Relaxed structures: amorphous Ca0.5La0.5O1.07N0.12 on 4H-SiC

The learned potential PET-MAD made the insulator by melting and quenching. DFT then relaxed each cell, the stacks only partly.

A cell of the glass alone (Ca23La23N5O50), relaxed in r2SCAN:
101
Lattice="12.4826 0.5073 0.1973 0.5073 12.8297 0.1095 0.1973 0.1095 12.0525" pbc="T T T"
O 1.117 3.219 0.443
O 7.579 6.469 0.422
O 1.985 0.096 0.492
La 6.542 4.331 0.602
O 7.532 9.351 0.743
O 4.578 2.581 0.803
Ca 8.56 1.456 0.926
O 12.207 7.542 0.864
O 10.811 1.639 1.064
O 10.88 4.966 1.081
La 9.69 6.912 1.147
La 5.543 7.504 1.176
O 11.093 11.109 1.26
O 2.567 6.052 1.692
La 5.179 0.482 1.932
Ca 0.423 5.202 1.865
O 4.919 11.042 1.957
N 8.027 12.29 2
O 8.236 3.377 2.074
La 1.92 1.816 2.209
La 12.766 12.325 2.514
Ca 6.79 10.17 2.768
La 10.566 3.258 2.929
O 5.943 5.299 2.879
La 9.906 10.342 3.128
Ca 3.748 5.228 3.318
O 5.57 8.357 3.263
O 9.271 7.813 3.445
O 1.683 10.493 3.401
O 3.342 0.397 3.488
O 12.419 1.813 3.608
O 2.615 3.427 3.817
Ca 3.728 10.958 3.846
O 6.101 1.39 3.987
O 11.765 5.164 3.964
La 7.048 3.494 4.094
Ca 7.113 6.997 4.078
N 11.356 11.656 4.32
Ca 8.441 12.955 4.347
O 9.175 2.076 4.541
O 8.107 10.657 4.729
Ca 4.066 1.962 4.93
Ca 10.233 6.482 5.029
Ca 0.737 3.544 5.151
O 8.289 5.205 5.302
Ca 11.243 1.014 5.466
La 0.773 10.125 5.484
O 5.31 3.779 5.967
O 3.261 10.413 6.048
O 6.463 7.794 6.175
O 11.527 3.123 6.395
Ca 9.338 3.227 6.472
La 8.174 9.236 6.621
O 2.785 1.731 6.761
Ca 4.344 8.544 6.75
O 0.648 12.012 6.864
O 9.861 7.647 7.013
La 6.498 5.565 7.131
O 0.464 8.464 7.094
O 1.39 4.485 7.236
Ca 2.88 12.421 7.162
O 9.577 1.387 7.748
La 3.515 3.669 7.705
O 4.197 6.048 7.666
O 8.14 4.143 8.235
La 1.742 6.714 8.178
Ca 12.387 3.463 8.361
O 3.29 8.453 8.706
Ca 11.648 12.937 8.663
La 11.01 9.163 8.79
O 8.611 9.83 8.797
La 9.448 5.995 8.891
O 6.95 6.861 9.153
La 1.742 10.092 9.328
O 3.092 12.075 9.466
La 9.132 2.503 9.675
N 10.943 4.552 9.785
Ca 4.72 6.941 9.828
O 3.586 2.763 9.904
O 11.808 11.104 9.939
O 12.189 1.633 10.026
O 12.903 8.38 10.035
O 2.215 5.852 10.349
La 1.996 1.113 10.489
N 10.054 7.745 10.63
La 7.831 8.457 10.58
Ca 5.438 1.853 10.835
Ca 12.164 6.414 10.96
O 9.735 13.271 11.066
O 7.446 2.694 11.278
O 4.636 8.689 11.539
N 1.818 9.966 11.637
O 6.083 12.596 11.632
Ca 3.26 4.318 11.731
O 5.022 5.749 11.738
Ca 11.757 12.814 11.661
Ca 11.765 3.407 11.78
Ca 12.023 9.653 11.875
La 8.179 11.643 11.874
La 2.318 7.645 11.963
La 4.027 11.002 11.951

A cell of the glass alone (Ca23La23N5O50), relaxed in r2SCAN:
101
Lattice="12.0329 -0.0374 0.086 -0.0374 12.465 -0.0492 0.086 -0.0492 12.4538" pbc="T T T"
O 10.141 0.099 0.149
Ca 2.39 3.79 0.058
Ca 0.121 5.907 0.307
Ca 11.594 1.895 0.458
O 6.074 6.825 0.587
O 6.907 11.905 0.551
O 4.363 3.409 0.982
Ca 2.634 9.824 1.098
La 8.209 7.682 1.242
O 7.337 2.881 1.284
Ca 10.818 10.838 1.32
O 3.966 11.586 1.442
La 5.278 1.359 1.561
O 1.483 2.185 1.642
O 10.324 6.623 1.629
Ca 8.608 0.839 1.709
Ca 5.956 4.774 1.678
La 9.3 4.22 1.917
O 1.419 5.086 1.864
O 0.848 10.768 1.999
O 10.394 2.185 2.478
La 5.978 10.857 2.584
O 3.637 8.62 2.651
Ca 5.392 7.341 2.801
O 7.08 8.881 2.791
O 7.574 5.78 2.913
La 2.164 0.342 2.97
Ca 3.153 3.552 2.973
Ca 0.26 3.689 3.182
O 4.428 5.353 3.231
Ca 2.397 6.571 3.205
O 7.377 0.08 3.45
O 10.254 11.499 3.403
N 4.178 1.503 3.558
La 10.728 6.911 4.056
N 10.203 4.614 4.265
Ca 0.078 10.216 4.27
O 1.024 8.031 4.503
La 10.733 1.112 4.617
O 0.803 1.961 4.633
O 1.677 4.949 4.771
Ca 7.897 4.769 4.911
O 9.185 8.409 4.911
La 3.566 9.497 4.911
O 1.929 11.309 4.851
Ca 6.086 1.122 5.035
O 5.785 10.379 4.961
La 8.575 10.896 4.973
O 4.584 7.45 5.271
Ca 4.965 5.234 5.401
Ca 6.902 8.178 5.379
O 6.634 3.172 5.921
O 10.661 10.671 6.176
Ca 1.86 3.271 6.309
O 6.928 6.136 6.429
La 1.391 6.62 6.44
O 11.099 6.656 6.435
O 7.762 12.405 6.536
La 10.814 4.192 6.577
O 10.322 1.81 6.711
O 5.016 0.621 6.925
La 2.777 12.358 6.867
O 3.686 5.012 7.221
La 9.812 8.47 7.289
O 7.478 9.208 7.31
O 3.861 9.69 7.294
Ca 8.179 2.082 7.52
Ca 4.51 7.345 7.637
La 6.041 11.165 7.656
La 4.856 2.883 7.815
O 0.657 4.602 7.792
N 2.649 1.912 7.913
Ca 11.211 11.603 8.068
O 9.363 4.112 8.275
O 2.377 7.433 8.467
La 7.466 5.444 8.621
O 1.28 11.718 8.639
O 10.943 9.617 9.063
N 6.739 3.134 9.206
La 2.502 9.753 9.251
O 3.981 11.596 9.345
N 9.018 7.244 9.442
La 2.316 5.208 9.504
O 5.631 7.001 9.549
Ca 7.19 8.614 9.52
La 2.493 1.267 10.037
O 6.943 10.773 10.023
O 3.799 3.411 10.196
La 11.024 4.051 10.168
O 11.941 5.988 10.6
La 10.663 8.043 10.665
O 0.852 2.807 10.885
La 5.796 2.98 11.221
O 3.547 9.375 11.402
La 5.078 11.303 11.373
Ca 4.47 7.2 11.536
O 4.611 1.053 11.571
O 2.651 5.882 11.643
Ca 8.594 11.235 11.551
O 9.477 9.318 12.421
O 10.765 3.973 12.489

A cell of the glass alone (Ca23La23N5O50), relaxed in r2SCAN:
101
Lattice="12.4245 0.3958 -0.0087 0.3958 12.1244 -0.8101 -0.0087 -0.8101 12.0887" pbc="T T T"
N 8.676 11.995 -0.25
La 6.475 1.7 0.039
La 4.122 11.373 0.025
La 7.682 9.934 0.118
Ca 11.342 8.778 0.241
O 6.363 7.852 0.64
La 0.616 1.189 0.741
La 6.356 5.414 0.813
Ca 9.502 1.95 0.932
O 2.99 9.202 0.889
Ca 3.491 3.528 1.324
Ca 1.767 7.257 1.344
N 7.346 3.392 1.372
Ca 0.193 4.364 1.429
O 9.468 9.23 1.524
O 4.599 1.468 1.648
O 5.903 10.488 1.615
O 3.953 6.024 1.949
O 10.872 3.542 1.959
La 4.769 8.414 2.15
O 12.625 9.087 2.128
O 2.058 -0.051 2.174
La 10.024 11.558 2.442
O 11.674 0.286 2.486
O 1.385 2.781 2.595
La 1.436 10.541 2.765
O 0.879 5.88 2.878
O 7.488 6.034 2.853
Ca 8.83 4.142 2.982
Ca 6.142 2.375 3.235
La 8.373 8.186 3.23
O 9.026 1.783 3.281
Ca 2.949 1.456 3.568
O 4.25 3.431 3.793
La 11.696 2.298 3.873
Ca 6.113 10.867 3.852
O 3.638 10.154 3.969
La 2.797 5.311 4.089
O 8.4 10.79 4.106
La 12.204 7.917 4.166
O 6.13 8.384 4.219
O 9.936 7.006 4.379
O 12.134 10.125 4.843
La 6.649 6.05 5.124
O 1.232 0.642 5.223
O 7.285 3.658 5.169
O 10.354 0.489 5.299
O 4.939 0.855 5.281
O 1.97 7.397 5.344
Ca 8.493 1.591 5.416
Ca 4.079 8.463 5.453
O 11.472 3.805 5.627
O 4.537 6.088 5.827
La 3.426 11.755 5.816
Ca 9.742 10.711 6.017
O 2.487 4.122 6.102
La 4.53 2.991 6.229
La 10.388 5.736 6.382
Ca 12.006 0.094 6.65
Ca 0.427 8.955 6.938
O 8.022 6.202 7.028
O 11.61 7.433 6.967
O 4.591 9.983 7.007
O 1.737 10.881 7.108
La 0.837 2.892 7.182
Ca 7.846 3.947 7.48
O 8.682 1.846 7.628
La 2.637 6.131 7.593
O 11.247 10.914 7.74
O 8.194 10.765 7.77
O 3.028 1.741 7.855
O 5.956 2.984 8.047
O 12.008 1.747 8.432
O 0.872 4.767 8.491
La 6.818 0.764 8.564
O 9.812 4.615 8.637
O 1.587 8.089 8.718
Ca 3.043 9.906 8.706
Ca 6.161 9.878 8.656
Ca 12.14 7.098 9.256
La 10.06 2.354 9.443
La 8.633 6.637 9.389
Ca 0.057 -0.444 9.66
N 3.639 5.803 9.695
La 9.736 10.725 9.655
Ca 5.238 4.123 9.78
O 7.28 8.414 9.925
O 5.213 -0.056 10.187
O 8.159 1.168 10.336
La 3.213 1.282 10.28
O 10.304 8.248 10.252
O 4.416 9.073 10.272
O 7.009 5.315 10.419
Ca 1.779 4.499 10.538
Ca 5.496 7.124 10.551
Ca 2.462 7.662 10.752
N 2.031 -0.493 11.142
O 11 0.587 11.263
O 4.818 2.81 11.544
N 0.633 6.216 11.475
O 1.697 2.557 11.849

A cell of the glass alone (Ca23La23N5O50), relaxed in r2SCAN:
101
Lattice="12.9819 -0.114 0.3196 -0.114 12.3528 0.0421 0.3196 0.0421 12.4981" pbc="T T T"
O 1.034 4.773 0.324
O 6.384 9.3 0.359
O 4.866 11.762 0.393
Ca 11.004 0.008 0.537
O 2.997 2.191 0.458
N 8.702 11.72 0.71
O 10.532 5.102 0.848
O 3.33 8.836 0.849
La 0.627 10.268 0.858
Ca 11.142 7.282 0.983
La 5.417 7.228 1.052
O 0.279 8.015 1.605
La 1.202 1.316 1.79
O 6.48 2.125 1.759
La 3.399 4.187 1.892
La 8.312 9.293 1.897
O 12.368 11.849 2.133
La 4.493 10.584 2.323
O 2.168 11.479 2.26
Ca 0.399 5.282 2.506
La 8.021 0.501 2.594
N 2.533 6.215 2.735
Ca 10.032 4.139 2.816
O 6.728 7.676 2.822
O 9.786 7.703 2.8
O 1.405 3.243 3.023
O 9.995 1.891 3.288
O 6.393 11.202 3.373
La 2.1 8.308 3.453
O 9.613 10.782 3.626
Ca 6.445 3.11 3.829
Ca 11.355 0.172 3.901
N 4.322 3.741 4.029
O 11.705 4.723 4.171
Ca 8.255 6.693 4.223
O 8.332 4.388 4.29
La 10.921 8.924 4.391
O 0.276 9.348 4.445
Ca 1.542 11.255 4.58
O 3.696 10.351 4.665
N 0.527 0.908 4.87
Ca 3.251 5.605 4.908
O 7.43 1.104 5.045
La 2.909 2.361 5.182
Ca 12.889 3.14 5.309
La 9.282 2.507 5.591
O 2.355 7.497 5.662
Ca 8.869 11.328 5.655
La 5.551 11.628 5.679
O 10.403 0.604 5.943
N 9.76 7.512 5.89
O 1.884 4.191 6.12
Ca 10.989 5.574 6.164
O 10.83 10.207 6.519
O 4.293 1.133 6.613
O 11.088 3.395 6.802
O 7.277 10.381 6.784
Ca 3.184 9.167 6.953
O 1.224 10.797 6.961
La 12.992 8.553 7.125
La 12.139 12.18 7.123
O 12.46 6.248 7.721
O 4.415 10.841 7.729
La 9.357 8.732 7.813
Ca 2.743 12.222 7.818
La 1.699 5.743 8.04
O 1.704 8.147 8.406
Ca 6.363 10.517 8.759
Ca 5.019 1.587 8.925
Ca 11.852 3.196 8.855
O 12.475 0.971 9.104
O 11.66 8.915 9.119
O 3.391 5.287 9.532
O 2.835 1.279 9.612
O 0.717 4.138 9.642
O 9.261 7.185 9.63
Ca 11.466 6.618 9.705
O 8.455 10.159 9.949
O 6.018 0.057 10.149
O 5.578 8.884 10.13
Ca 0.58 9.135 10.057
O 10.793 4.499 10.43
La 0.806 0.384 10.46
O 5.159 3.136 10.557
Ca 5.383 5.405 10.583
La 2.732 3.51 10.786
Ca 7.631 8.183 10.895
Ca 10.47 9.686 10.94
O 1.999 10.574 11.165
La 4.274 10.23 11.306
Ca 9.247 5.78 11.648
O 12.974 7.174 11.56
La 7.446 11.352 11.68
O 7.046 6.234 11.902
O 12.266 10.813 11.851
La 12.364 4.02 12.015
La 5.493 1.686 12.402
O 4.176 5.67 12.444
O 9.662 8.217 12.418
O 13.051 1.65 12.492
La 2.132 6.93 12.48

A cell of the glass alone (Ca23La23N5O50), relaxed in r2SCAN:
101
Lattice="12.2865 -0.1846 0.0033 -0.1846 12.416 0.3319 0.0033 0.3319 12.188" pbc="T T T"
La 9.043 2.824 0.161
O 1.986 6.728 0.183
La 4.223 7.516 0.244
O 9.339 10.519 0.297
Ca 7.298 6.062 0.551
Ca 2.505 10.662 0.787
O 11.571 7.2 1.096
Ca 6.292 0.486 1.423
O 0.276 4.073 1.368
Ca 2.47 4.853 1.423
N 5.069 5.749 1.384
La 7.469 9.429 1.379
O 3.831 3.08 1.495
O 0.461 10.125 1.547
O 0.899 0.994 1.777
Ca 10.034 5.883 1.917
O 8.477 7.49 1.859
N 10.019 1.871 2.046
O 4.058 11.924 1.996
O 7.821 4.354 2.11
O 3.344 8.915 2.121
La 9.729 11.933 2.207
La 1.072 7.858 2.394
La 3.089 1.348 2.635
N 7.624 11.482 2.634
O 6.075 1.893 3.09
La 5.59 4.225 3.067
La 11.877 2.434 3.277
O 2.502 5.949 3.421
Ca 8.395 2.655 3.579
Ca 4.4 7.269 3.574
La 0.327 11.322 3.61
O 6.25 8.829 3.653
Ca 7.879 7.029 3.932
La 4.453 10.429 3.877
O 10.126 6.424 4.104
O 0.439 9.063 4.354
O 10.208 10.952 4.462
O 2.447 11.504 4.617
O 0.262 0.836 4.735
N 3.413 2.508 4.817
O 5.846 5.938 4.831
Ca 7.799 10.584 4.758
O 10.186 2.992 4.967
Ca 10.58 8.507 5.125
La 5.533 1.479 5.351
La 2.765 4.694 5.374
O 7.189 3.026 5.529
O 3.837 8.456 5.484
O 8.374 8.567 5.588
O 5.778 11.507 5.737
La 10.848 5.09 5.787
Ca 2.137 0.713 5.988
Ca 6.262 8.108 6.086
O 0.756 4.652 6.332
La 1.744 9.369 6.303
Ca 10.854 12.14 6.423
Ca 6.18 4.673 6.747
Ca 8.957 2.609 6.978
O 11.316 7.145 6.953
O 12.021 10.343 7.265
O 3.824 4.926 7.572
O 2.635 11.185 7.625
O 4.833 1.328 7.736
Ca 4.031 7.349 7.719
O 10.046 0.802 7.901
O 5.491 9.179 7.888
O 10.352 4.237 8.013
O 6.395 6.496 8.033
O 1.925 7.786 8.047
La 4.97 11.338 8.024
O 1.184 1.29 8.155
O 7.435 3.549 8.439
La 0.534 5.86 8.419
La 10.759 8.637 8.639
La 2.754 2.992 8.781
Ca 11.557 2.388 8.883
La 0.918 11.504 9.21
La 6.349 1.841 9.524
La 8.749 5.35 9.507
O 8.844 7.688 9.454
Ca 5.135 5.324 9.566
La 6.658 8.32 9.625
O 6.899 11.979 9.585
N 0.937 3.99 9.94
O 12.085 7.327 10.013
O 4.276 7.373 10.056
O 11.053 10.566 10.107
O 4.524 3.2 10.238
Ca 2.007 8.225 10.293
La 9.292 12.128 10.321
O 10.515 1.682 10.931
O 6.886 5.19 10.922
O 2.149 10.406 10.854
O 9.812 5.243 11.768
Ca 12.127 5.877 11.821
O 6.969 2.091 11.861
O 6.421 8.524 11.909
Ca 0.203 2.664 12.124
Ca 5.434 3.801 12.176
Ca 11.207 9.505 12.219

A cell of the glass alone (Ca23La23N5O50), relaxed in r2SCAN:
101
Lattice="12.378 0.0876 0.0797 0.0876 12.4638 -0.0513 0.0797 -0.0513 12.273" pbc="T T T"
Ca 3.938 9.99 0.021
O 7.508 7.013 0.068
O 8.104 1.455 0.206
Ca 4.178 3.507 0.277
O 1.924 3.03 0.372
O 9.924 5.209 0.664
O 9.908 8.672 0.741
O 3.637 5.68 0.76
O 6.261 10.59 0.796
O 6.422 4.455 0.943
N 10.662 12.062 0.969
La 8.971 10.659 1.257
O 4.929 1.755 1.487
O 11.754 2.899 1.904
O 0.3 5.699 2.009
O 1.893 12.145 1.97
Ca 11.375 7.653 2.095
O 3.713 8.953 2.196
La 7.787 6.138 2.334
La 11.957 0.672 2.435
Ca 6.427 3.077 2.721
La 1.444 3.724 2.748
La 4.181 6.541 2.766
Ca 10.553 4.541 2.895
La 5.891 9.889 2.983
Ca 1.914 10.076 3.031
La 3.697 0.784 3.224
O 8.423 3.999 3.428
O 8.226 10.631 3.538
O 9.897 6.777 3.574
O 0.337 8.589 3.603
N 6.6 7.807 3.681
O 5.625 5.084 3.95
O 2.685 5.403 4.086
Ca 0.682 6.401 4.254
N 2.211 2.159 4.378
O 4.879 11.479 4.356
O 11.308 0.392 4.585
O 5.551 2.127 4.573
Ca 8.812 8.57 4.568
O 11.91 4.397 4.771
Ca 9.528 11.79 5.009
Ca 4.09 3.745 5.225
O 1.811 10.804 5.207
Ca 6.323 0.347 5.527
Ca 0.941 0.49 5.53
Ca 7.608 3.446 5.518
Ca 10.49 2.328 5.721
La 6.035 6.767 5.72
Ca 10.33 5.868 5.83
O 8.403 1.172 5.851
La 12.382 9.406 6.011
O 10.114 9.852 6.018
Ca 1.026 3.623 6.346
O 12.256 7.105 6.341
La 3.917 10.495 6.342
O 8.362 7.242 6.369
O 9.427 4.063 6.779
O 4.65 8.33 6.86
O 6.389 4.706 7.048
O 12.217 1.861 7.054
O 3.133 3.839 7.225
O 5.438 11.979 7.3
Ca 9.834 8.593 7.929
La 7.994 5.998 8.383
O 12.021 9.092 8.439
O 2.755 10.543 8.4
O 0.415 4.154 8.679
O 10.311 6.284 8.659
La 0.257 6.622 8.712
Ca 10.386 3.937 8.832
La 6.233 3.051 8.905
Ca 7.025 11.576 8.89
Ca 0.287 1.714 9.124
La 3.898 8.56 9.232
La 2.768 4.046 9.328
Ca 4.075 12.317 9.292
O 8.34 8.13 9.543
O 2.536 6.529 9.664
Ca 0.874 10.323 9.709
O 2.448 1.666 9.798
N 8.054 4.135 9.798
O 6.074 0.935 9.867
O 5.508 10.305 9.858
O 4.897 4.057 10.443
O 0.158 12.352 10.41
O 10.88 2.704 10.764
O 8.337 11.273 10.929
O 2.235 9.178 11.12
O 4.916 7.951 11.229
La 7.03 9.069 11.188
La 10.126 0.391 11.27
N 12.241 6.48 11.254
La 9.886 7.029 11.358
O 3.894 12.101 11.591
Ca 5.688 5.895 11.667
La 1.894 0.696 11.915
La 2.024 7.034 11.908
La 8.433 3.593 12.042
La 6.195 0.261 12.097
La 12.135 4.242 12.166

A periodic stack with two interfaces, and hydrogen caps where the channel is cut (C120Ca22H24La22N6O58Si120), relaxed in r2SCAN:
372
Lattice="9.2284 5.328 0 -9.2284 5.328 0 0 0 50.8561" pbc="T T T"
Si -6.175 5.347 0.381
Si -3.056 5.346 0.441
C -0.025 1.815 0.543
C -1.524 9.758 0.539
C 1.543 4.443 0.618
C 4.61 4.389 0.565
C 0.022 7.09 0.605
C 3.092 7.09 0.598
C 6.103 7.089 0.596
C 1.515 9.768 0.559
C 3.083 1.781 0.696
C -1.536 4.437 0.698
C -4.617 4.45 0.665
C -3.023 7.124 0.67
Si -1.532 9.769 2.447
Si -0.014 1.78 2.455
Si 1.54 4.447 2.491
Si 4.613 4.433 2.466
Si 0.01 7.101 2.485
Si 3.082 7.086 2.476
Si 6.14 7.087 2.479
Si 1.522 9.769 2.513
Si 3.071 1.787 2.57
Si -4.616 4.429 2.599
Si -1.525 4.438 2.574
Si -3.057 7.122 2.562
C -1.538 0.888 3.142
C 1.538 0.888 3.142
C -6.152 3.552 3.142
C -3.076 3.552 3.142
C 0 3.552 3.142
C 3.076 3.552 3.142
C 6.152 3.552 3.142
C -4.614 6.216 3.142
C -1.538 6.216 3.142
C 1.538 6.216 3.142
C 4.614 6.216 3.142
C 0 8.88 3.142
Si -1.538 0.888 5.036
Si 1.538 0.888 5.036
Si -6.152 3.552 5.036
Si -3.076 3.552 5.036
Si 0 3.552 5.036
Si 3.076 3.552 5.036
Si 6.152 3.552 5.036
Si -4.614 6.216 5.036
Si -1.538 6.216 5.036
Si 1.538 6.216 5.036
Si 4.614 6.216 5.036
Si 0 8.88 5.036
C -3.076 1.776 5.666
C 0 1.776 5.666
C 3.076 1.776 5.666
C -7.69 4.44 5.666
C -4.614 4.44 5.666
C -1.538 4.44 5.666
C 1.538 4.44 5.666
C 4.614 4.44 5.666
C 7.69 4.44 5.666
C -3.076 7.104 5.666
C 0 7.104 5.666
C 3.076 7.104 5.666
Si -3.076 1.776 7.554
Si 0 1.776 7.554
Si 3.076 1.776 7.554
Si -7.69 4.44 7.554
Si -4.614 4.44 7.554
Si -1.538 4.44 7.554
Si 1.538 4.44 7.554
Si 4.614 4.44 7.554
Si 7.69 4.44 7.554
Si -3.076 7.104 7.554
Si 0 7.104 7.554
Si 3.076 7.104 7.554
C 0 0 8.178
C -4.614 2.664 8.178
C -1.538 2.664 8.178
C 1.538 2.664 8.178
C 4.614 2.664 8.178
C -6.152 5.328 8.178
C -3.076 5.328 8.178
C 0 5.328 8.178
C 3.076 5.328 8.178
C 6.152 5.328 8.178
C -1.538 7.992 8.178
C 1.538 7.992 8.178
Si 0 0 10.071
Si -4.614 2.664 10.071
Si -1.538 2.664 10.071
Si 1.538 2.664 10.071
Si 4.614 2.664 10.071
Si -6.152 5.328 10.071
Si -3.076 5.328 10.071
Si 0 5.328 10.071
Si 3.076 5.328 10.071
Si 6.152 5.328 10.071
Si -1.538 7.992 10.071
Si 1.538 7.992 10.071
C -3.076 1.776 10.702
C 0 1.776 10.702
C 3.076 1.776 10.702
C -7.69 4.44 10.702
C -4.614 4.44 10.702
C -1.538 4.44 10.702
C 1.538 4.44 10.702
C 4.614 4.44 10.702
C 7.69 4.44 10.702
C -3.076 7.104 10.702
C 0 7.104 10.702
C 3.076 7.104 10.702
H -3.076 1.776 11.772
H 0 1.776 11.772
H 3.076 1.776 11.772
H -7.69 4.44 11.772
H -4.614 4.44 11.772
H -1.538 4.44 11.772
H 1.538 4.44 11.772
H 4.614 4.44 11.772
H 7.69 4.44 11.772
H -3.076 7.104 11.772
H 0 7.104 11.772
H 3.076 7.104 11.772
H -3.076 1.776 15.632
H 0 1.776 15.632
H 3.076 1.776 15.632
H -7.69 4.44 15.632
H -4.614 4.44 15.632
H -1.538 4.44 15.632
H 1.538 4.44 15.632
H 4.614 4.44 15.632
H 7.69 4.44 15.632
H -3.076 7.104 15.632
H 0 7.104 15.632
H 3.076 7.104 15.632
C -3.076 1.776 16.702
C 0 1.776 16.702
C 3.076 1.776 16.702
C -7.69 4.44 16.702
C -4.614 4.44 16.702
C -1.538 4.44 16.702
C 1.538 4.44 16.702
C 4.614 4.44 16.702
C 7.69 4.44 16.702
C -3.076 7.104 16.702
C 0 7.104 16.702
C 3.076 7.104 16.702
Si 0 0 17.333
Si -4.614 2.664 17.333
Si -1.538 2.664 17.333
Si 1.538 2.664 17.333
Si 4.614 2.664 17.333
Si -6.152 5.328 17.333
Si -3.076 5.328 17.333
Si 0 5.328 17.333
Si 3.076 5.328 17.333
Si 6.152 5.328 17.333
Si -1.538 7.992 17.333
Si 1.538 7.992 17.333
C 0 0 19.227
C -4.614 2.664 19.227
C -1.538 2.664 19.227
C 1.538 2.664 19.227
C 4.614 2.664 19.227
C -6.152 5.328 19.227
C -3.076 5.328 19.227
C 0 5.328 19.227
C 3.076 5.328 19.227
C 6.152 5.328 19.227
C -1.538 7.992 19.227
C 1.538 7.992 19.227
Si -3.076 1.776 19.85
Si 0 1.776 19.85
Si 3.076 1.776 19.85
Si -7.69 4.44 19.85
Si -4.614 4.44 19.85
Si -1.538 4.44 19.85
Si 1.538 4.44 19.85
Si 4.614 4.44 19.85
Si 7.69 4.44 19.85
Si -3.076 7.104 19.85
Si 0 7.104 19.85
Si 3.076 7.104 19.85
C -3.076 1.776 21.738
C 0 1.776 21.738
C 3.076 1.776 21.738
C -7.69 4.44 21.738
C -4.614 4.44 21.738
C -1.538 4.44 21.738
C 1.538 4.44 21.738
C 4.614 4.44 21.738
C 7.69 4.44 21.738
C -3.076 7.104 21.738
C 0 7.104 21.738
C 3.076 7.104 21.738
Si -1.538 0.888 22.369
Si 1.538 0.888 22.369
Si -6.152 3.552 22.369
Si -3.076 3.552 22.369
Si 0 3.552 22.369
Si 3.076 3.552 22.369
Si 6.152 3.552 22.369
Si -4.614 6.216 22.369
Si -1.538 6.216 22.369
Si 1.538 6.216 22.369
Si 4.614 6.216 22.369
Si 0 8.88 22.369
C -1.538 0.888 24.262
C 1.538 0.888 24.262
C -6.152 3.552 24.262
C -3.076 3.552 24.262
C 0 3.552 24.262
C 3.076 3.552 24.262
C 6.152 3.552 24.262
C -4.614 6.216 24.262
C -1.538 6.216 24.262
C 1.538 6.216 24.262
C 4.614 6.216 24.262
C 0 8.88 24.262
Si -1.552 4.432 24.847
Si 1.532 4.44 24.802
Si 4.634 4.454 24.82
Si -6.157 7.077 24.83
Si 0.023 1.774 24.932
Si -4.618 4.433 24.92
Si -3.107 7.12 24.93
Si -0.008 7.12 24.877
Si 3.077 7.084 24.93
Si 6.156 7.095 24.927
Si -7.679 4.437 24.965
Si 7.693 4.446 24.959
C 4.665 4.48 26.628
C -6.158 7.029 26.649
C -1.571 4.434 26.748
C 1.486 4.464 26.678
C -4.608 4.402 26.798
C -0.048 7.125 26.829
C 6.162 7.092 26.819
C 0.074 1.809 26.852
C 7.702 4.456 26.872
C 3.051 7.012 26.859
C -3.167 7.134 26.887
C 1.572 9.745 26.885
Si -0.044 5.332 27.01
Si 1.726 2.738 27.33
Si 4.396 2.794 27.28
Si 3.098 5.124 27.322
Si -1.507 2.645 27.413
Si -3.102 5.315 27.436
Si -6.09 5.339 27.492
Si 6.122 5.316 27.485
Si 4.586 7.938 27.459
Si -1.616 8.017 27.511
Si 1.541 7.951 27.518
Si 0.051 0.034 27.616
N 3.09 3.56 28.466
O -1.46 2.776 29.015
O 5.847 5.153 29.078
O -2.95 5.278 29.05
O -5.876 5.603 29.088
O 1.425 7.815 29.131
O -1.696 7.904 29.146
O 4.476 7.892 29.065
N 0.108 0.175 29.277
Ca -3.948 6.99 30.133
Ca 0.239 2.252 30.367
La -3.192 3.383 30.433
Ca -7.45 4.461 30.36
Ca 7.599 4.554 30.364
La -0.125 6.677 30.636
O 1.071 4.59 30.744
Ca 3.396 4.707 30.826
O 4.322 2.818 31.84
O -2.318 6.45 31.794
O 0.259 8.603 31.782
O -1.349 2.982 31.997
O 1.278 1.212 32.243
O 7.062 4.985 32.549
O -4.24 3.29 32.555
O 2.897 5.572 32.891
La 0.982 3.748 32.992
Ca -2.655 1.631 33.401
La -2.566 4.804 33.402
La -3.199 8.353 33.377
La 0.032 10.217 33.63
La -6.068 6.455 33.736
Ca 3.241 7.717 33.705
O -6.952 4.362 34.307
O -0.508 4.697 34.584
N -3.729 6.311 34.614
N 2.232 2.967 34.84
Ca 3.466 4.98 34.948
O -1.035 1.354 35.023
O 5.08 7.023 35.242
O 5.42 3.948 35.483
O -0.389 8.94 35.737
La -0.293 6.577 35.926
O 1.978 6.849 35.85
Ca 0.234 3.006 36.094
Ca 1.838 9.28 36.447
La 6.604 5.674 36.533
Ca -4.487 7.15 36.59
Ca -4.071 3.501 36.728
O -6.26 5.773 37.211
O 0.2 5.039 37.567
O -2.515 2.476 37.946
O -3.475 5.52 38.008
La 2.712 6.051 38.042
O 3.324 8.306 38.175
O 4.902 5.431 38.305
Ca -1.625 4.524 38.855
La -5.43 5.11 39.203
La 5.666 6.891 40.059
O 2.38 5.699 40.295
O -1.157 5.713 40.84
O -1.456 2.028 40.852
O -4.171 3.913 40.992
O -6.496 6.558 40.973
Ca 3.44 3.911 41.211
La 0.648 6.848 41.309
O -0.06 9.182 41.461
O 5.471 4.897 41.6
La 0.458 0.884 41.714
Ca -2.245 8.611 41.812
Ca -1.951 3.927 42.011
La -5.156 5.444 42.773
O -4.002 7.394 43.054
O 2.913 4.379 43.279
O -7.529 5.339 43.537
O -0.26 2.903 43.573
O 0.165 6.706 43.611
O -3.175 4.542 43.851
La 5.098 4.39 44.111
O -1.893 9.02 44.053
Ca 0.326 8.897 44.224
La 1.016 4.628 44.446
La -2.229 6.6 44.723
Ca -1.962 3.043 45.128
Ca 1.15 1.313 45.286
O -0.997 1.283 46.255
O 1.583 3.404 46.251
O 4.898 4.995 46.287
N -1.339 4.97 46.422
O 0.355 8.717 46.505
O -3.269 7.312 46.627
O -6.48 6.184 46.761
La 3.645 2.864 47.416
La 7.594 4.509 47.386
Ca 0.428 6.798 47.818
Ca -7.388 4.517 47.938
La -0.062 2.69 47.961
Ca 4.572 6.405 48.01
La -2.618 5.651 48.137
N -0.028 0.15 48.941
O 3.081 5.285 49.13
O 6.106 5.297 49.15
O -1.487 7.761 49.123
O -4.74 3.005 49.184
O -0.179 5.183 49.237
O 1.589 7.984 49.201
O 1.856 2.651 49.263
O -1.902 2.988 49.262
O -4.491 7.435 49.311
Si -0.042 0.06 50.613
Si 3.073 5.299 50.746
Si -4.646 2.689 50.763
Si -1.641 2.691 50.828
Si 1.574 2.679 50.848
Si 0.003 5.306 50.839
Si 6.144 5.298 50.77
Si -4.585 7.912 50.846
Si -1.476 7.974 50.752
Si 1.567 7.954 50.805
